Relaxed structures from a DFT study of SiH2N(CH3)2 adsorbed on Si-terminated NiSi2(111)

They can include metastable forms and reference structures, such as a clean host or a free molecule. Learned potentials proposed many of the starting structures, and made any amorphous part.

A slab (C2H8NNi36Si73), relaxed in rev-vdW-DF2 with the first 54 atoms held:
120
Lattice="11.5344 0 0 -5.7672 9.9891 0 0 0 27.5" pbc="T T F"
Si 0 2.22 6
Si 3.845 2.22 6
Si 7.69 2.22 6
Si -1.922 5.55 6
Si 1.922 5.55 6
Si 5.767 5.55 6
Si -3.845 8.879 6
Si 0 8.879 6
Si 3.845 8.879 6
Ni 1.922 1.11 6.785
Ni 5.767 1.11 6.785
Ni 9.612 1.11 6.785
Ni 0 4.44 6.785
Ni 3.845 4.44 6.785
Ni 7.69 4.44 6.785
Ni -1.922 7.769 6.785
Ni 1.922 7.769 6.785
Ni 5.767 7.769 6.785
Si 0 0 7.57
Si 3.845 0 7.57
Si 7.69 0 7.57
Si -1.922 3.33 7.57
Si 1.922 3.33 7.57
Si 5.767 3.33 7.57
Si -3.845 6.659 7.57
Si 0 6.659 7.57
Si 3.845 6.659 7.57
Si 1.922 1.11 9.139
Si 5.767 1.11 9.139
Si 9.612 1.11 9.139
Si 0 4.44 9.139
Si 3.845 4.44 9.139
Si 7.69 4.44 9.139
Si -1.922 7.769 9.139
Si 1.922 7.769 9.139
Si 5.767 7.769 9.139
Ni 0 0 9.924
Ni 3.845 0 9.924
Ni 7.69 0 9.924
Ni -1.922 3.33 9.924
Ni 1.922 3.33 9.924
Ni 5.767 3.33 9.924
Ni -3.845 6.659 9.924
Ni 0 6.659 9.924
Ni 3.845 6.659 9.924
Si 0 2.22 10.709
Si 3.845 2.22 10.709
Si 7.69 2.22 10.709
Si -1.922 5.55 10.709
Si 1.922 5.55 10.709
Si 5.767 5.55 10.709
Si -3.845 8.879 10.709
Si 0 8.879 10.709
Si 3.845 8.879 10.709
Si -1.874 3.31 12.281
Si 1.955 3.304 12.277
Si 5.793 3.308 12.274
Si -3.811 6.643 12.273
Si 0.033 6.639 12.271
Si 3.873 6.638 12.268
Si -5.734 9.971 12.273
Si -1.895 9.972 12.276
Si 1.955 9.976 12.268
Ni 5.801 5.529 13.049
Ni 0.039 8.861 13.049
Ni 3.873 8.859 13.049
Ni 0.051 2.185 13.098
Ni 3.871 2.194 13.084
Ni 7.728 2.21 13.051
Ni -1.887 5.533 13.065
Ni 1.957 5.526 13.056
Ni -3.813 8.862 13.069
Si 5.811 1.091 13.835
Si 9.643 1.088 13.838
Si 3.882 4.421 13.846
Si 7.726 4.428 13.847
Si 1.957 7.739 13.84
Si 5.799 7.747 13.827
Si -1.879 7.756 13.85
Si 1.969 1.077 13.923
Si 0.039 4.418 13.857
Si 7.755 2.215 15.424
Si -1.857 5.544 15.448
Si 1.972 5.509 15.435
Si 5.821 5.527 15.427
Si -3.816 8.835 15.448
Si 0.092 8.843 15.425
Si 3.862 8.844 15.414
Si 0.083 2.16 15.491
Si 3.892 2.189 15.476
Ni 5.849 1.092 16.124
Ni 9.646 1.087 16.136
Ni 3.902 4.406 16.148
Ni 5.794 7.744 16.117
Ni 0.056 4.4 16.159
Ni 7.755 4.442 16.151
Ni 1.975 7.721 16.157
Ni -1.852 7.779 16.151
Ni 2.014 1.03 16.301
Si -1.879 3.307 16.889
Si 1.982 3.319 16.944
Si 5.849 3.317 16.863
Si 0.045 6.631 16.893
Si 3.9 6.625 16.871
Si -3.798 6.663 16.909
Si 5.71 9.933 16.94
Si -1.764 9.971 16.93
Si 1.97 9.957 16.894
Si 1.816 0.269 18.532
N 3.755 0.19 18.824
H 3.879 2.315 18.802
H -4.122 8.811 18.905
H -1.921 8.102 19.249
H 5.368 1.48 19.345
C 4.268 1.463 19.379
H 1.409 1.184 19.644
H -0.435 9.019 19.643
C -1.537 9.046 19.652
H 3.925 1.563 20.421
H -1.89 9.176 20.687

A slab (C2H8NNi36Si73), relaxed in rev-vdW-DF2 with the first 54 atoms held:
120
Lattice="11.5344 0 0 -5.7672 9.9891 0 0 0 27.5" pbc="T T F"
Si 0 2.22 6
Si 3.845 2.22 6
Si 7.69 2.22 6
Si -1.922 5.55 6
Si 1.922 5.55 6
Si 5.767 5.55 6
Si -3.845 8.879 6
Si 0 8.879 6
Si 3.845 8.879 6
Ni 1.922 1.11 6.785
Ni 5.767 1.11 6.785
Ni 9.612 1.11 6.785
Ni 0 4.44 6.785
Ni 3.845 4.44 6.785
Ni 7.69 4.44 6.785
Ni -1.922 7.769 6.785
Ni 1.922 7.769 6.785
Ni 5.767 7.769 6.785
Si 0 0 7.57
Si 3.845 0 7.57
Si 7.69 0 7.57
Si -1.922 3.33 7.57
Si 1.922 3.33 7.57
Si 5.767 3.33 7.57
Si -3.845 6.659 7.57
Si 0 6.659 7.57
Si 3.845 6.659 7.57
Si 1.922 1.11 9.139
Si 5.767 1.11 9.139
Si 9.612 1.11 9.139
Si 0 4.44 9.139
Si 3.845 4.44 9.139
Si 7.69 4.44 9.139
Si -1.922 7.769 9.139
Si 1.922 7.769 9.139
Si 5.767 7.769 9.139
Ni 0 0 9.924
Ni 3.845 0 9.924
Ni 7.69 0 9.924
Ni -1.922 3.33 9.924
Ni 1.922 3.33 9.924
Ni 5.767 3.33 9.924
Ni -3.845 6.659 9.924
Ni 0 6.659 9.924
Ni 3.845 6.659 9.924
Si 0 2.22 10.709
Si 3.845 2.22 10.709
Si 7.69 2.22 10.709
Si -1.922 5.55 10.709
Si 1.922 5.55 10.709
Si 5.767 5.55 10.709
Si -3.845 8.879 10.709
Si 0 8.879 10.709
Si 3.845 8.879 10.709
Si -1.886 3.327 12.269
Si 1.957 3.309 12.272
Si 5.803 3.312 12.276
Si -3.817 6.642 12.273
Si 0.025 6.636 12.275
Si 3.874 6.641 12.276
Si -5.738 9.972 12.276
Si -1.892 9.962 12.276
Si 1.958 9.97 12.276
Ni 7.745 2.214 13.044
Ni 0.034 2.21 13.056
Ni 3.878 2.195 13.064
Ni -1.901 5.542 13.092
Ni 1.951 5.52 13.059
Ni 5.801 5.527 13.058
Ni 0.033 8.846 13.057
Ni -3.814 8.858 13.059
Ni 3.88 8.861 13.065
Si 1.95 1.089 13.83
Si 5.823 1.089 13.779
Si 9.656 1.092 13.847
Si 3.882 4.42 13.846
Si 1.96 7.739 13.847
Si 0.027 4.425 13.856
Si 7.716 4.42 13.885
Si 5.802 7.743 13.857
Si -1.891 7.762 13.883
Si 0.058 2.205 15.435
Si 3.904 2.167 15.445
Si 7.781 2.193 15.429
Si 1.975 5.499 15.441
Si 0.06 8.835 15.446
Si 3.891 8.849 15.447
Si -1.905 5.545 15.476
Si 5.811 5.532 15.452
Si -3.826 8.836 15.45
Ni 5.886 1.068 16.033
Ni 1.965 1.079 16.123
Ni 9.689 1.084 16.157
Ni 0.029 4.429 16.163
Ni 3.903 4.382 16.15
Ni 7.707 4.404 16.21
Ni 1.979 7.712 16.156
Ni 5.799 7.733 16.169
Ni -1.886 7.777 16.207
Si 3.924 0.049 16.906
Si 5.787 3.225 16.914
Si -1.881 3.302 16.881
Si 1.959 3.293 16.895
Si -3.808 6.638 16.936
Si 0.039 6.647 16.887
Si 3.889 6.606 16.887
Si -5.705 9.963 16.893
Si 1.983 9.954 16.878
N 5.564 2.722 18.831
Si 4.685 1.012 18.92
H 7.525 1.876 18.893
H 3.786 3.848 19.193
C 6.924 2.612 19.446
H 7.42 3.593 19.402
H 5.313 4.743 19.437
H 5.718 0.148 19.57
C 4.81 3.774 19.58
H 3.64 1.356 19.941
H 6.829 2.287 20.493
H 4.789 3.526 20.652

A slab (C2H8NNi36Si73), relaxed in rev-vdW-DF2 with the first 54 atoms held:
120
Lattice="11.5344 0 0 -5.7672 9.9891 0 0 0 27.5" pbc="T T F"
Si 0 2.22 6
Si 3.845 2.22 6
Si 7.69 2.22 6
Si -1.922 5.55 6
Si 1.922 5.55 6
Si 5.767 5.55 6
Si -3.845 8.879 6
Si 0 8.879 6
Si 3.845 8.879 6
Ni 1.922 1.11 6.785
Ni 5.767 1.11 6.785
Ni 9.612 1.11 6.785
Ni 0 4.44 6.785
Ni 3.845 4.44 6.785
Ni 7.69 4.44 6.785
Ni -1.922 7.769 6.785
Ni 1.922 7.769 6.785
Ni 5.767 7.769 6.785
Si 0 0 7.57
Si 3.845 0 7.57
Si 7.69 0 7.57
Si -1.922 3.33 7.57
Si 1.922 3.33 7.57
Si 5.767 3.33 7.57
Si -3.845 6.659 7.57
Si 0 6.659 7.57
Si 3.845 6.659 7.57
Si 1.922 1.11 9.139
Si 5.767 1.11 9.139
Si 9.612 1.11 9.139
Si 0 4.44 9.139
Si 3.845 4.44 9.139
Si 7.69 4.44 9.139
Si -1.922 7.769 9.139
Si 1.922 7.769 9.139
Si 5.767 7.769 9.139
Ni 0 0 9.924
Ni 3.845 0 9.924
Ni 7.69 0 9.924
Ni -1.922 3.33 9.924
Ni 1.922 3.33 9.924
Ni 5.767 3.33 9.924
Ni -3.845 6.659 9.924
Ni 0 6.659 9.924
Ni 3.845 6.659 9.924
Si 0 2.22 10.709
Si 3.845 2.22 10.709
Si 7.69 2.22 10.709
Si -1.922 5.55 10.709
Si 1.922 5.55 10.709
Si 5.767 5.55 10.709
Si -3.845 8.879 10.709
Si 0 8.879 10.709
Si 3.845 8.879 10.709
Si -1.893 3.314 12.273
Si 1.943 3.299 12.269
Si 5.797 3.313 12.276
Si -3.814 6.643 12.276
Si 0.033 6.637 12.276
Si 3.879 6.638 12.276
Si -5.734 9.978 12.275
Si -1.887 9.969 12.272
Si 1.961 9.976 12.276
Ni 1.955 5.504 13.044
Ni 0.017 2.205 13.092
Ni 3.87 2.195 13.056
Ni 7.724 2.204 13.059
Ni -1.886 5.531 13.058
Ni 5.801 5.528 13.065
Ni -3.805 8.868 13.06
Ni 0.039 8.862 13.065
Ni 3.89 8.867 13.056
Si 5.8 1.096 13.831
Si 3.882 4.41 13.847
Si -1.886 7.747 13.846
Si 1.969 7.731 13.779
Si 5.813 7.751 13.847
Si 1.948 1.094 13.856
Si 9.634 1.086 13.884
Si 0.03 4.427 13.885
Si 7.73 4.422 13.857
Si 3.886 2.177 15.435
Si 1.991 5.482 15.429
Si 5.816 5.524 15.447
Si 3.913 8.848 15.446
Si -3.774 8.858 15.442
Si 0.075 8.854 15.446
Si 0.012 2.207 15.477
Si 7.736 2.225 15.45
Si -1.886 5.52 15.451
Ni 2.018 7.687 16.033
Ni 5.815 1.088 16.124
Ni 1.946 1.09 16.163
Ni 9.623 1.074 16.208
Ni 0.039 4.442 16.211
Ni 3.906 4.385 16.157
Ni 7.737 4.43 16.169
Ni -1.844 7.747 16.15
Ni 5.844 7.748 16.157
Si -1.886 3.308 16.936
Si 1.967 3.307 16.881
Si 5.821 3.288 16.893
Si -3.777 6.647 16.887
Si 3.905 6.624 16.878
Si 0.101 6.694 16.916
Si 1.919 9.895 16.906
Si -5.738 9.961 16.887
Si -1.873 9.976 16.896
N 0.425 7.143 18.834
H 2.136 5.865 18.898
Si 1.467 8.757 18.923
H -1.439 8.123 19.194
H 0.595 5.1 19.404
C 1.197 6.02 19.449
H -1.453 6.353 19.441
C -0.864 7.273 19.582
H 2.73 8.294 19.578
H 0.647 9.497 19.939
H 1.43 6.263 20.497
H -0.66 7.418 20.653

A slab (C2H8NNi36Si73), relaxed in rev-vdW-DF2 with the first 54 atoms held:
120
Lattice="11.5344 0 0 -5.7672 9.9891 0 0 0 27.5" pbc="T T F"
Si 0 2.22 6
Si 3.845 2.22 6
Si 7.69 2.22 6
Si -1.922 5.55 6
Si 1.922 5.55 6
Si 5.767 5.55 6
Si -3.845 8.879 6
Si 0 8.879 6
Si 3.845 8.879 6
Ni 1.922 1.11 6.785
Ni 5.767 1.11 6.785
Ni 9.612 1.11 6.785
Ni 0 4.44 6.785
Ni 3.845 4.44 6.785
Ni 7.69 4.44 6.785
Ni -1.922 7.769 6.785
Ni 1.922 7.769 6.785
Ni 5.767 7.769 6.785
Si 0 0 7.57
Si 3.845 0 7.57
Si 7.69 0 7.57
Si -1.922 3.33 7.57
Si 1.922 3.33 7.57
Si 5.767 3.33 7.57
Si -3.845 6.659 7.57
Si 0 6.659 7.57
Si 3.845 6.659 7.57
Si 1.922 1.11 9.139
Si 5.767 1.11 9.139
Si 9.612 1.11 9.139
Si 0 4.44 9.139
Si 3.845 4.44 9.139
Si 7.69 4.44 9.139
Si -1.922 7.769 9.139
Si 1.922 7.769 9.139
Si 5.767 7.769 9.139
Ni 0 0 9.924
Ni 3.845 0 9.924
Ni 7.69 0 9.924
Ni -1.922 3.33 9.924
Ni 1.922 3.33 9.924
Ni 5.767 3.33 9.924
Ni -3.845 6.659 9.924
Ni 0 6.659 9.924
Ni 3.845 6.659 9.924
Si 0 2.22 10.709
Si 3.845 2.22 10.709
Si 7.69 2.22 10.709
Si -1.922 5.55 10.709
Si 1.922 5.55 10.709
Si 5.767 5.55 10.709
Si -3.845 8.879 10.709
Si 0 8.879 10.709
Si 3.845 8.879 10.709
Si -1.888 3.31 12.276
Si 1.956 3.312 12.273
Si 5.8 3.312 12.274
Si -3.813 6.64 12.274
Si 0.034 6.639 12.273
Si 3.879 6.64 12.276
Si -5.735 9.969 12.273
Si -1.89 9.97 12.263
Si 1.957 9.97 12.273
Ni 0.04 2.196 13.062
Ni 3.88 2.192 13.057
Ni 7.721 2.196 13.062
Ni -1.886 5.533 13.062
Ni 1.96 5.529 13.068
Ni 5.801 5.53 13.07
Ni -3.803 8.863 13.057
Ni 0.029 8.862 13.053
Ni 3.881 8.857 13.068
Si 3.883 4.41 13.835
Si 1.953 7.752 13.828
Si 5.812 7.751 13.835
Si 1.961 1.087 13.856
Si 5.804 1.087 13.854
Si 9.651 1.092 13.853
Si 0.035 4.415 13.853
Si 7.732 4.415 13.851
Si -1.884 7.749 13.854
Si 0.059 2.186 15.447
Si 3.899 2.185 15.435
Si 7.744 2.182 15.445
Si -1.863 5.521 15.445
Si -3.788 8.849 15.435
Si 0.048 8.852 15.431
Si 1.978 5.516 15.461
Si 5.833 5.511 15.461
Si 3.902 8.848 15.461
Ni 3.905 4.391 16.124
Ni 1.957 7.749 16.11
Ni 5.838 7.74 16.124
Ni 1.979 1.077 16.165
Ni 5.819 1.077 16.163
Ni 9.669 1.081 16.161
Ni 0.053 4.404 16.162
Ni 7.758 4.4 16.158
Ni -1.868 7.741 16.162
Si -1.863 3.295 16.881
Si 1.988 3.303 16.895
Si 5.818 3.3 16.886
Si -3.794 6.63 16.886
Si 0.061 6.637 16.894
Si 3.897 6.628 16.871
Si -5.712 9.944 16.895
Si 1.972 9.947 16.894
Si -1.868 9.957 16.873
Si 3.597 6.793 19.217
H 2.292 6.114 19.497
H 3.564 8.262 19.509
H 5.567 4.112 19.871
H 6.891 6.324 19.866
N 4.802 6.073 20.218
H 3.833 4.201 20.282
H 5.994 7.811 20.276
C 4.817 4.644 20.49
C 6.069 6.734 20.486
H 6.35 6.605 21.546
H 5.065 4.461 21.551
